Relaxed structures from a DFT study of these cases:
- bulk polar (Pca21) Hf0.5Zr0.5O2; ordered alloy, stress-free
- bulk bcc W; stress-free
- a shorted capacitor of polar (Pca21) Hf0.5Zr0.5O2 (001) between W(110) electrodes; 8 cation planes thick, ordered alloy, bcc W strained to fit the film, abrupt single-domain model

They can include metastable forms, forms that only their symmetry keeps from distorting, and reference structures, such as a clean host or a free molecule. Many lattices were held, and may come from another functional. Learned potentials proposed many of the starting structures, and made any amorphous part.

A periodic stack of film and electrode (21 Hf, 102 O, 61 W and 21 Zr atoms), relaxed in r2SCAN+rVV10 with its third lattice vector free:
205
Lattice="5.2453 0 0 0.0046 15.1053 0 2.0678 7.2964 31.8015" pbc="T T T"
Hf 5.09 10.022 0.047
O 3.365 0.938 0.645
O 0.751 6.606 0.585
O 3.376 10.999 0.627
O 0.744 1.546 0.737
O 3.436 5.98 0.763
O 0.808 11.611 0.797
O 1.392 8.978 1.085
O 4 13.604 1.122
O 1.36 14.09 1.141
O 3.989 3.527 1.155
O 1.344 4.03 1.154
O 4.025 8.614 1.175
Hf 5.389 7.597 2.423
Zr 2.741 10.015 2.441
Zr 2.761 15.055 2.431
Hf 5.389 2.604 2.452
Zr 2.769 4.919 2.481
Hf 5.392 12.704 2.46
O 1.901 6.649 3.128
O 4.528 0.923 3.18
O 1.906 1.635 3.172
O 4.537 5.951 3.205
O 4.513 11 3.156
O 1.889 11.691 3.2
O 3.841 3.576 3.716
O 1.192 3.973 3.715
O 3.809 8.633 3.687
O 1.161 8.995 3.659
O 3.825 13.667 3.693
O 1.191 14.057 3.703
Zr 2.434 2.59 5.002
Hf 5.06 4.938 4.996
Zr 2.437 7.632 4.967
Hf 5.049 9.98 4.959
Zr 2.436 12.673 4.994
Hf 5.052 15.013 4.98
O 0.66 1.603 5.694
O 3.292 5.92 5.662
O 0.675 6.638 5.694
O 3.302 10.954 5.668
O 0.663 11.671 5.691
O 3.298 15.983 5.678
O 4.006 3.572 6.243
O 1.363 3.969 6.243
O 4.011 8.606 6.231
O 1.368 9.01 6.221
O 4.011 13.639 6.245
O 1.361 14.042 6.241
Hf 5.386 2.603 7.508
Zr 2.762 4.962 7.513
Hf 5.398 7.656 7.501
Zr 2.774 9.987 7.512
Hf 5.395 12.669 7.51
Zr 2.771 15.008 7.52
O 4.542 5.95 8.198
O 1.904 6.677 8.201
O 4.541 10.968 8.214
O 1.919 11.709 8.177
O 4.537 16.008 8.221
O 1.915 16.736 8.178
O 3.834 3.585 8.753
O 1.192 3.977 8.76
O 3.844 8.607 8.778
O 1.195 9.022 8.781
O 3.843 13.636 8.782
O 1.201 14.043 8.774
Zr 2.44 2.59 10.021
Hf 5.059 4.955 10.015
Hf 5.056 14.988 10.033
Zr 2.419 7.656 10.051
Hf 5.037 9.973 10.054
Zr 2.429 12.647 10.052
O 3.285 5.921 10.687
O 3.261 10.911 10.691
O 5.878 11.701 10.7
O 3.302 15.977 10.724
O 5.906 16.706 10.706
O 5.913 6.641 10.769
O 4.009 3.579 11.257
O 1.363 3.963 11.267
O 3.982 8.591 11.335
O 1.342 9.02 11.334
O 4.005 13.627 11.322
O 1.354 14.048 11.308
Zr 2.746 4.977 12.521
Hf 5.385 17.702 12.507
Hf 5.396 7.668 12.597
Zr 2.778 9.975 12.617
Hf 5.412 12.658 12.569
Zr 2.787 14.998 12.562
O 1.985 11.789 13.107
O 4.529 5.938 13.235
O 4.596 10.902 13.158
O 1.918 16.737 13.168
O 1.903 6.674 13.28
O 4.546 16.006 13.289
O 3.82 3.586 13.741
O 1.179 3.955 13.775
O 3.868 8.57 13.894
O 1.204 9.031 13.887
O 3.885 13.628 13.864
O 1.241 14.08 13.852
Hf 5.057 4.931 15.007
Zr 2.445 12.649 15.049
Zr 2.476 17.661 14.992
Hf 5.003 10.003 15.116
Hf 5.07 14.977 15.088
Zr 2.394 7.647 15.155
O 3.084 10.762 15.413
O 5.768 11.873 15.435
O 3.225 5.823 15.736
O 5.832 6.68 15.72
O 3.228 15.89 15.683
O 5.865 16.751 15.693
O 4.04 18.591 16.204
O 1.405 3.964 16.275
O 1.233 9.086 16.417
O 3.967 8.551 16.493
O 4.058 13.635 16.471
O 1.465 14.03 16.45
W 5.552 17.674 17.446
W 2.889 4.891 17.497
W 2.814 9.983 17.473
O 4.451 11.008 17.496
W 5.551 12.589 17.473
W 5.566 7.604 17.575
W 2.965 14.989 17.6
O 1.795 11.522 17.752
O 4.417 16.161 17.962
O 1.783 16.5 17.996
O 1.294 5.904 18.102
O 3.98 6.424 18.137
O 4.311 18.947 18.368
O 2.089 8.384 18.469
O 1.638 18.736 18.609
O 5.833 14.112 18.736
O 3.154 13.352 18.894
O 4.96 8.985 18.974
W 1.328 5.11 20.065
W 3.131 9.153 20.125
W 4.499 16.068 20.107
W 1.706 17.27 20.059
W 3.692 6.277 20.203
W 2.581 11.734 20.151
W 4.908 13.123 20.199
W 2.156 14.61 20.19
W 6.009 7.734 20.257
W 5.456 10.569 20.255
W 4.128 18.689 20.323
W 5.93 15.282 22.341
W 5.083 5.66 22.373
W 2.226 7.028 22.382
W 4.565 8.401 22.389
W 1.662 9.769 22.364
W 4.039 11.141 22.354
W 6.456 12.559 22.36
W 3.558 13.907 22.379
W 3.102 16.636 22.351
W 5.541 18.019 22.354
W 2.66 19.385 22.372
W 3.613 6.334 24.575
W 5.996 7.713 24.584
W 3.122 9.087 24.58
W 5.501 10.47 24.564
W 2.624 11.846 24.562
W 5.001 13.214 24.577
W 2.15 14.586 24.586
W 4.555 15.96 24.562
W 1.708 17.325 24.571
W 4.089 18.7 24.579
W 6.474 20.072 24.592
W 6.945 9.771 26.749
W 2.16 7.023 26.825
W 4.536 8.384 26.762
W 4.072 11.139 26.756
W 6.435 12.53 26.784
W 3.581 13.912 26.795
W 5.965 15.239 26.814
W 3.112 16.623 26.771
W 5.502 17.996 26.786
W 2.659 19.41 26.814
W 5.037 20.758 26.81
W 5.462 10.365 28.846
W 2.694 11.875 28.841
W 5.936 7.797 28.914
W 7.005 17.345 28.911
W 4.173 18.647 28.858
W 3.032 9.079 29.024
W 5.026 13.121 29.042
W 4.502 15.817 29.011
W 3.585 21.546 29.016
W 2.067 14.443 29.05
W 6.459 19.973 29.072
O 3.414 17.276 30.276
O 6.247 16.02 30.37
O 5.412 21.498 30.386
O 2.719 10.644 30.532
O 5.326 11.543 30.561
O 2.633 20.67 30.629
Zr 4.453 9.901 31.714
Hf 7.085 12.208 31.703
Zr 4.482 19.959 31.705
Hf 7.118 22.341 31.744
Zr 4.586 14.83 31.777

A periodic stack of film and electrode (21 Hf, 102 O, 61 W and 21 Zr atoms), relaxed in r2SCAN+rVV10 with its third lattice vector free:
205
Lattice="5.2453 0 0 0.0046 15.1053 0 -2.0369 -3.3543 32.0138" pbc="T T T"
O 3.137 1.075 0.702
O 0.49 1.464 0.664
O 0.519 6.474 0.728
O 3.067 11.13 0.668
O 0.44 11.517 0.716
O 3.133 6.173 0.816
O 1.909 3.433 1.25
O 1.84 8.521 1.195
O 4.479 9.077 1.185
O 1.829 13.537 1.219
O 4.49 14.097 1.168
O 4.547 4.114 1.292
Zr 2.827 -0.088 2.461
Hf 0.22 2.616 2.462
Zr 2.822 4.937 2.484
Hf 0.188 7.63 2.454
Zr 2.802 9.959 2.459
Hf 0.186 12.679 2.466
O 4.499 0.973 3.233
O 1.854 1.525 3.245
O 4.466 11.052 3.246
O 1.839 11.602 3.223
O 4.473 6.033 3.305
O 1.825 6.567 3.263
O 3.882 3.551 3.692
O 1.232 3.972 3.693
O 3.857 8.601 3.665
O 1.214 9.011 3.665
O 3.87 13.633 3.659
O 1.231 14.045 3.669
Hf -0.135 -0.083 4.968
Zr 2.489 2.564 4.989
Hf -0.14 4.948 4.99
Zr 2.483 7.582 4.98
Hf -0.148 9.979 4.967
Zr 2.486 12.623 4.969
O 3.355 0.877 5.702
O 0.725 1.568 5.741
O 3.353 5.917 5.736
O 3.352 10.949 5.713
O 0.723 11.637 5.725
O 0.732 6.597 5.766
O 4.07 3.566 6.241
O 1.43 3.937 6.238
O 4.076 8.6 6.23
O 1.429 8.975 6.227
O 4.078 13.634 6.215
O 1.433 14.005 6.216
Zr 2.807 -0.104 7.507
Hf 0.19 2.594 7.517
Zr 2.807 4.94 7.532
Hf 0.195 7.63 7.523
Zr 2.813 9.962 7.519
Hf 0.19 12.655 7.503
O 4.572 0.898 8.233
O 1.95 1.61 8.211
O 1.946 6.649 8.239
O 4.576 10.967 8.243
O 1.95 11.678 8.203
O 4.577 5.939 8.251
O 3.878 3.566 8.782
O 1.23 3.96 8.782
O 3.879 8.597 8.787
O 1.238 8.999 8.793
O 3.877 13.631 8.763
O 1.233 14.026 8.764
Hf -0.152 -0.115 10.027
Zr 2.477 2.58 10.041
Hf -0.148 4.934 10.047
Zr 2.478 12.638 10.035
Zr 2.474 7.621 10.068
Hf -0.154 9.953 10.053
O 3.332 0.858 10.724
O 0.7 1.588 10.739
O 3.328 5.894 10.73
O 3.329 10.921 10.735
O 0.7 11.663 10.733
O 0.705 6.632 10.772
O 1.403 -1.085 11.299
O 4.046 3.556 11.315
O 1.408 3.954 11.307
O 4.049 8.581 11.336
O 1.401 8.997 11.35
O 4.053 13.619 11.3
Hf 0.192 2.586 12.544
Zr 2.815 -0.115 12.554
Zr 2.813 4.942 12.575
Hf 0.209 7.629 12.595
Zr 2.832 9.971 12.6
Hf 0.197 12.646 12.552
O -0.658 0.877 13.247
O 1.954 1.617 13.216
O -0.624 5.883 13.231
O 1.991 6.687 13.238
O -0.618 10.913 13.238
O 1.988 11.723 13.197
O 1.234 -1.067 13.839
O 1.251 3.952 13.831
O 3.891 13.607 13.833
O 3.896 3.534 13.859
O 3.921 8.566 13.881
O 1.277 9.016 13.924
Hf -0.188 -0.118 15.073
Zr 2.463 2.521 15.066
Hf -0.162 4.888 15.058
Zr 2.474 7.637 15.133
Hf -0.164 9.964 15.118
Zr 2.435 12.687 15.079
O 3.285 10.92 15.619
O 3.265 0.785 15.68
O 3.345 5.877 15.665
O 0.691 6.648 15.685
O 0.683 11.697 15.666
O 0.656 1.584 15.769
O 4.004 -1.527 16.397
O 1.298 -1.016 16.417
O 3.973 3.576 16.446
O 1.374 3.867 16.359
O 3.974 8.659 16.434
O 1.334 8.938 16.582
Hf 0.049 7.492 17.537
Hf 0.155 2.6 17.562
Zr 2.723 4.933 17.583
Zr 2.785 10.127 17.564
Hf 0.206 12.674 17.583
Zr 2.854 -0.283 17.66
O 2.156 12.055 17.926
O 0.789 5.656 18.043
O -0.469 10.799 17.967
O -1.112 1.175 18.123
O 3.372 6.81 18.072
O 1.499 1.236 18.513
W 0.753 5.353 20.04
W -0.319 10.785 20.011
W 2.163 12.275 20.008
W 3.234 6.795 20.075
W -0.765 -1.492 20.194
W 1.559 -0.14 20.181
W -1.154 1.272 20.17
W 1.349 2.645 20.167
W 3.674 4.004 20.213
W 2.621 9.487 20.336
W 0.295 8.142 20.352
W 0.716 -2.211 22.319
W 3.09 -0.819 22.342
W 2.198 4.708 22.339
W 0.257 0.576 22.359
W 2.647 1.927 22.356
W -0.179 3.328 22.352
W -0.672 6.054 22.384
W 1.704 7.397 22.402
W -1.166 8.818 22.405
W 1.217 10.227 22.39
W 3.594 11.566 22.356
W -0.696 -1.482 24.544
W 1.231 2.637 24.549
W 1.677 -0.127 24.56
W -1.164 1.255 24.558
W 3.606 3.988 24.553
W 0.751 5.368 24.57
W 3.152 6.76 24.587
W 0.282 8.136 24.587
W 2.642 9.503 24.59
W -0.224 10.873 24.589
W 2.172 12.253 24.563
W -0.207 3.314 26.747
W -0.65 6.072 26.746
W 0.7 -2.183 26.769
W 3.098 -0.788 26.76
W 0.26 0.586 26.752
W 2.664 1.922 26.782
W 2.211 4.693 26.755
W 1.722 7.435 26.791
W 1.207 10.169 26.815
W -1.647 11.553 26.75
W -1.182 8.831 26.876
W 2.103 -2.899 28.829
W -0.701 -1.409 28.796
W 1.237 2.613 28.794
W 0.817 5.34 28.92
W 0.329 8.092 28.934
W -1.534 4.122 29.002
W 3.259 6.633 29.022
W 2.589 9.571 28.987
W 1.534 -0.114 29.099
W -1.213 1.232 29.053
W -0.233 10.869 29.253
O -0.91 -2.485 30.548
O -1.205 2.758 30.527
O 1.632 8.365 30.545
O 1.734 -1.81 30.555
O -0.966 7.661 30.591
O 1.468 3.082 30.702
O -1.58 10.237 30.814
O -1.644 5.271 30.854
O 1.033 5.611 30.959
O 0.921 10.744 31.037
O -1.339 0.432 31.054
O 1.285 0.456 31.096
W 0.005 -0.966 31.645
W 2.598 -3.202 31.67
W 2.597 1.793 31.705
W -0.02 4.06 31.657
W 2.578 6.86 31.676
W -0.035 9.115 31.671
